Relaxed surfaces of Ir6Pt2B8Br2I (P-1)

Miller indices refer to the conventional cell with roughly a = 7.8 Å, b = 7.8 Å, c = 12.3 Å, alpha = 99.0°, beta = 90.0°, gamma = 90.0°. A slab's termination, or an adsorbate's site, needn't be the most stable one. Unless it was free, the lattice is the bulk crystal's, which may come from another functional.

A (001) slab (16 B, 4 Br, 2 I, 12 Ir and 4 Pt atoms), relaxed in r2SCAN:
38
Lattice="7.7263 0 0 0.0008 7.8066 0 0 0 23.7344" pbc="T T F"
I 1.217 3.85 7.153
Br 5.17 7.735 7.469
Br 1.262 7.75 7.461
B 1.264 3.832 9.331
B 1.27 7.736 9.403
B 5.158 7.735 9.412
B 5.156 3.832 9.716
Ir 1.274 1.873 10.323
Ir 3.2 3.832 10.28
Ir 7.091 3.832 10.328
Ir 1.274 5.79 10.321
Ir 5.151 1.855 10.388
Ir 5.152 5.809 10.389
Pt 3.212 7.735 10.36
Pt 7.079 7.735 10.412
B 3.188 1.954 11.217
B 3.188 5.711 11.217
B 7.1 1.953 11.284
B 7.101 5.71 11.284
B 1.276 5.86 12.45
B 1.276 1.81 12.45
B 5.188 1.809 12.518
B 5.189 5.858 12.518
Ir 3.225 1.908 13.347
Pt 1.298 3.834 13.323
Ir 3.225 5.76 13.346
Ir 7.102 1.889 13.411
Pt 5.164 3.834 13.375
Ir 7.103 5.78 13.413
Ir 1.286 7.738 13.407
Ir 5.177 7.737 13.454
B 3.221 7.737 14.018
B 3.219 3.834 14.322
B 7.107 3.834 14.331
B 7.113 7.738 14.403
Br 3.207 3.835 16.266
Br 7.115 3.819 16.273
I 7.16 7.72 16.582

A (001) slab with H added as an adsorbate (16 B, 4 Br, 1 H, 2 I, 12 Ir and 4 Pt atoms), relaxed in r2SCAN with the first 23 atoms held:
39
Lattice="7.7263 0 0 0.0008 7.8066 0 0 0 23.7344" pbc="T T F"
I 1.217 3.85 5.903
Br 5.17 7.735 6.219
Br 1.262 7.75 6.211
B 1.264 3.832 8.081
B 1.27 7.736 8.153
B 5.158 7.735 8.162
B 5.156 3.832 8.466
Ir 3.2 3.832 9.03
Ir 1.274 1.873 9.073
Ir 5.151 1.855 9.138
Ir 7.091 3.832 9.078
Ir 1.274 5.79 9.071
Ir 5.152 5.809 9.139
Pt 3.212 7.735 9.11
Pt 7.079 7.735 9.162
B 3.188 1.954 9.967
B 7.1 1.953 10.034
B 3.188 5.711 9.967
B 7.101 5.71 10.034
B 1.276 1.81 11.2
B 1.276 5.86 11.2
B 5.188 1.809 11.268
B 5.189 5.858 11.268
Ir 3.225 1.893 12.095
Pt 1.298 3.834 12.064
Pt 5.167 3.834 12.112
Ir 3.226 5.775 12.094
Ir 1.296 7.737 12.138
Ir 7.103 1.895 12.152
Ir 7.103 5.773 12.152
Ir 5.17 7.737 12.186
B 3.221 3.834 13.028
B 7.107 3.833 13.073
B 3.215 7.737 13.071
B 7.114 7.736 13.081
H 3.199 7.736 14.28
Br 3.21 3.836 14.978
Br 7.119 3.817 15.015
I 7.125 7.718 15.273

A (001) slab with H added as an adsorbate (16 B, 4 Br, 1 H, 2 I, 12 Ir and 4 Pt atoms), relaxed in r2SCAN with the first 23 atoms held:
39
Lattice="7.7263 0 0 0.0008 7.8066 0 0 0 23.7344" pbc="T T F"
I 1.217 3.85 5.903
Br 5.17 7.735 6.219
Br 1.262 7.75 6.211
B 1.264 3.832 8.081
B 1.27 7.736 8.153
B 5.158 7.735 8.162
B 5.156 3.832 8.466
Ir 3.2 3.832 9.03
Ir 1.274 1.873 9.073
Ir 5.151 1.855 9.138
Ir 7.091 3.832 9.078
Ir 1.274 5.79 9.071
Ir 5.152 5.809 9.139
Pt 3.212 7.735 9.11
Pt 7.079 7.735 9.162
B 3.188 1.954 9.967
B 7.1 1.953 10.034
B 3.188 5.711 9.967
B 7.101 5.71 10.034
B 1.276 1.81 11.2
B 1.276 5.86 11.2
B 5.188 1.809 11.268
B 5.189 5.858 11.268
Ir 3.223 1.911 12.095
Pt 1.297 3.833 12.063
Pt 5.163 3.833 12.122
Ir 3.223 5.755 12.096
Ir 1.281 7.737 12.106
Ir 7.103 1.889 12.165
Ir 7.103 5.777 12.164
Ir 5.179 7.736 12.224
B 3.173 7.736 12.698
B 3.216 3.833 13.062
B 7.108 3.835 13.067
B 7.192 7.739 13.14
H 5.002 7.733 13.772
Br 3.201 3.825 15.011
Br 7.105 3.867 15.017
I 7.298 7.774 15.333

A (001) slab with S added as an adsorbate (16 B, 4 Br, 2 I, 12 Ir, 4 Pt and 1 S atoms), relaxed in r2SCAN with the first 23 atoms held:
39
Lattice="7.7263 0 0 0.0008 7.8066 0 0 0 23.7344" pbc="T T F"
I 1.217 3.85 5.903
Br 5.17 7.735 6.219
Br 1.262 7.75 6.211
B 1.264 3.832 8.081
B 1.27 7.736 8.153
B 5.158 7.735 8.162
B 5.156 3.832 8.466
Ir 3.2 3.832 9.03
Ir 1.274 1.873 9.073
Ir 5.151 1.855 9.138
Ir 7.091 3.832 9.078
Ir 1.274 5.79 9.071
Ir 5.152 5.809 9.139
Pt 3.212 7.735 9.11
Pt 7.079 7.735 9.162
B 3.188 1.954 9.967
B 7.1 1.953 10.034
B 3.188 5.711 9.967
B 7.101 5.71 10.034
B 1.276 1.81 11.2
B 1.276 5.86 11.2
B 5.188 1.809 11.268
B 5.189 5.858 11.268
Ir 3.231 1.899 12.095
Pt 1.304 3.835 12.073
Pt 5.158 3.834 12.123
Ir 3.218 5.796 12.137
Ir 1.268 7.747 12.091
Ir 7.097 1.899 12.156
Ir 7.108 5.768 12.16
Ir 5.211 7.725 12.271
B 3.056 7.791 13.013
B 3.217 3.829 13.068
B 7.108 3.842 13.076
B 7.183 7.756 13.14
S 4.076 7.026 14.266
Br 3.189 3.433 14.984
Br 7.084 4.006 15.016
I 7.492 0.123 15.303

A (001) slab (16 B, 4 Br, 2 I, 12 Ir and 4 Pt atoms), relaxed in r2SCAN with the first 23 atoms held:
38
Lattice="7.7263 0 0 0.0008 7.8066 0 0 0 23.7344" pbc="T T F"
I 1.217 3.85 5.903
Br 5.17 7.735 6.219
Br 1.262 7.75 6.211
B 1.264 3.832 8.081
B 1.27 7.736 8.153
B 5.158 7.735 8.162
B 5.156 3.832 8.466
Ir 3.2 3.832 9.03
Ir 1.274 1.873 9.073
Ir 5.151 1.855 9.138
Ir 7.091 3.832 9.078
Ir 1.274 5.79 9.071
Ir 5.152 5.809 9.139
Pt 3.212 7.735 9.11
Pt 7.079 7.735 9.162
B 3.188 1.954 9.967
B 7.1 1.953 10.034
B 3.188 5.711 9.967
B 7.101 5.71 10.034
B 1.276 1.81 11.2
B 1.276 5.86 11.2
B 5.188 1.809 11.268
B 5.189 5.858 11.268
Ir 3.225 1.908 12.097
Pt 1.298 3.835 12.075
Pt 5.164 3.835 12.127
Ir 3.225 5.76 12.098
Ir 7.102 1.89 12.161
Ir 7.103 5.78 12.163
Ir 1.286 7.738 12.157
Ir 5.177 7.737 12.205
B 3.221 7.737 12.767
B 3.219 3.834 13.073
B 7.107 3.835 13.082
B 7.114 7.74 13.152
Br 3.206 3.821 15.016
Br 7.114 3.832 15.024
I 7.154 7.744 15.331

A (001) slab (16 B, 4 Br, 2 I, 12 Ir and 4 Pt atoms), relaxed in HSE06+D4 with the first 23 atoms held:
38
Lattice="7.7263 0 0 0.0008 7.8066 0 0 0 23.7344" pbc="T T F"
I 1.217 3.85 5.903
Br 5.17 7.735 6.219
Br 1.262 7.75 6.211
B 1.264 3.832 8.081
B 1.27 7.736 8.153
B 5.158 7.735 8.162
B 5.156 3.832 8.466
Ir 3.2 3.832 9.03
Ir 1.274 1.873 9.073
Ir 5.151 1.855 9.138
Ir 7.091 3.832 9.078
Ir 1.274 5.79 9.071
Ir 5.152 5.809 9.139
Pt 3.212 7.735 9.11
Pt 7.079 7.735 9.162
B 3.188 1.954 9.967
B 7.1 1.953 10.034
B 3.188 5.711 9.967
B 7.101 5.71 10.034
B 1.276 1.81 11.2
B 1.276 5.86 11.2
B 5.188 1.809 11.268
B 5.189 5.858 11.268
Pt 1.296 3.834 12.009
Ir 3.225 1.911 12.065
Ir 7.102 1.888 12.132
Pt 5.166 3.834 12.07
Ir 3.225 5.757 12.065
Ir 7.103 5.78 12.133
Ir 1.293 7.738 12.109
Ir 5.17 7.737 12.159
B 3.22 7.737 12.71
B 3.217 3.834 13.004
B 7.109 3.834 13.014
B 7.114 7.737 13.08
Br 3.203 3.835 14.934
Br 7.118 3.821 14.943
I 7.159 7.723 15.237

A (001) slab with H added as an adsorbate (16 B, 4 Br, 1 H, 2 I, 12 Ir and 4 Pt atoms), relaxed in HSE06+D4 with the first 23 atoms held:
39
Lattice="7.7263 0 0 0.0008 7.8066 0 0 0 23.7344" pbc="T T F"
I 1.217 3.85 5.903
Br 5.17 7.735 6.219
Br 1.262 7.75 6.211
B 1.264 3.832 8.081
B 1.27 7.736 8.153
B 5.158 7.735 8.162
B 5.156 3.832 8.466
Ir 3.2 3.832 9.03
Ir 1.274 1.873 9.073
Ir 5.151 1.855 9.138
Ir 7.091 3.832 9.078
Ir 1.274 5.79 9.071
Ir 5.152 5.809 9.139
Pt 3.212 7.735 9.11
Pt 7.079 7.735 9.162
B 3.188 1.954 9.967
B 7.1 1.953 10.034
B 3.188 5.711 9.967
B 7.101 5.71 10.034
B 1.276 1.81 11.2
B 1.276 5.86 11.2
B 5.188 1.809 11.268
B 5.189 5.858 11.268
Pt 1.296 3.834 11.989
Pt 5.169 3.834 12.048
Ir 3.225 1.894 12.066
Ir 7.103 1.896 12.122
Ir 3.225 5.774 12.066
Ir 7.103 5.773 12.123
Ir 1.297 7.738 12.094
Ir 5.169 7.737 12.142
B 3.219 3.834 12.953
B 7.109 3.834 13
B 3.215 7.737 13.006
B 7.115 7.737 13.007
H 3.203 7.736 14.216
Br 3.207 3.835 14.89
Br 7.123 3.817 14.929
I 7.118 7.718 15.177
